Relaxed crystal structures

Zr3Be4Si2 (P-3m1), relaxed in r2SCAN:
{"group": "P-3m1", "cell": {"a": 3.773, "c": 10.357}, "sites": [["Zr", "1a", 0, 0, 0], ["Zr", "2c", 0, 0, 0.3407], ["Be", "2d", "1/3", "2/3", 0.1747], ["Be", "2d", "1/3", "2/3", 0.4968], ["Si", "2d", "1/3", "2/3", 0.828]]}

TiMo2 (P-3m1), relaxed in r2SCAN:
{"group": "P-3m1", "cell": {"a": 4.475, "c": 8.13}, "sites": [["Ti", "1a", 0, 0, 0], ["Mo", "2c", 0, 0, 0.3403], ["Mo", "2d", "1/3", "2/3", 0.1165], ["Mo", "2d", "1/3", "2/3", 0.4368], ["Ti", "2d", "1/3", "2/3", 0.7831]]}

Ti2Mo6Al (P-3m1), relaxed in r2SCAN:
{"group": "P-3m1", "cell": {"a": 4.462, "c": 8.126}, "sites": [["Al", "1a", 0, 0, 0], ["Mo", "2c", 0, 0, 0.3389], ["Mo", "2d", "1/3", "2/3", 0.1208], ["Mo", "2d", "1/3", "2/3", 0.4359], ["Ti", "2d", "1/3", "2/3", 0.7871]]}

Ti4Mo2Tc3 (P-3m1), relaxed in r2SCAN:
{"group": "P-3m1", "cell": {"a": 4.361, "c": 8.248}, "sites": [["Tc", "1a", 0, 0, 0], ["Ti", "2c", 0, 0, 0.3197], ["Ti", "2d", "1/3", "2/3", 0.1065], ["Mo", "2d", "1/3", "2/3", 0.4539], ["Tc", "2d", "1/3", "2/3", 0.7741]]}

Ti2V3Tc4 (P-3m1), relaxed in r2SCAN:
{"group": "P-3m1", "cell": {"a": 4.255, "c": 8.081}, "sites": [["V", "1a", 0, 0, 0], ["Tc", "2c", 0, 0, 0.339], ["Tc", "2d", "1/3", "2/3", 0.1114], ["V", "2d", "1/3", "2/3", 0.434], ["Ti", "2d", "1/3", "2/3", 0.78]]}

V2Tc (P-3m1), relaxed in r2SCAN:
{"group": "P-3m1", "cell": {"a": 4.231, "c": 7.793}, "sites": [["Tc", "1a", 0, 0, 0], ["V", "2c", 0, 0, 0.3323], ["V", "2d", "1/3", "2/3", 0.1114], ["V", "2d", "1/3", "2/3", 0.45], ["Tc", "2d", "1/3", "2/3", 0.7748]]}

V4Cr2Tc3 (P-3m1), relaxed in r2SCAN:
{"group": "P-3m1", "cell": {"a": 4.22, "c": 7.818}, "sites": [["Tc", "1a", 0, 0, 0], ["V", "2c", 0, 0, 0.3327], ["V", "2d", "1/3", "2/3", 0.1117], ["Cr", "2d", "1/3", "2/3", 0.4474], ["Tc", "2d", "1/3", "2/3", 0.7743]]}

V6MoTc2 (P-3m1), relaxed in r2SCAN:
{"group": "P-3m1", "cell": {"a": 4.254, "c": 7.799}, "sites": [["Mo", "1a", 0, 0, 0], ["V", "2c", 0, 0, 0.3341], ["V", "2d", "1/3", "2/3", 0.1122], ["V", "2d", "1/3", "2/3", 0.4508], ["Tc", "2d", "1/3", "2/3", 0.7718]]}

V6MoTc2 (C2/m), relaxed in r2SCAN:
{"group": "C2/m", "cell": {"a": 12.744, "b": 4.246, "c": 4.992, "beta": 115.18}, "sites": [["Mo", "2a", 0, 0, 0], ["Tc", "4i", 0.3326, 0, -0.0007], ["V", "4i", 0.1123, 0, 0.6702], ["V", "4i", 0.4447, 0, 0.6692], ["V", "4i", 0.7779, 0, 0.6701]]}

V6MoTc2 (I4/mmm), relaxed in r2SCAN:
{"group": "I4/mmm", "cell": {"a": 3, "c": 27.159}, "sites": [["Mo", "2a", 0, 0, 0], ["V", "4e", 0, 0, 0.1125], ["V", "4e", 0, 0, 0.2218], ["Tc", "4e", 0, 0, 0.3325], ["V", "4e", 0, 0, 0.4437]]}
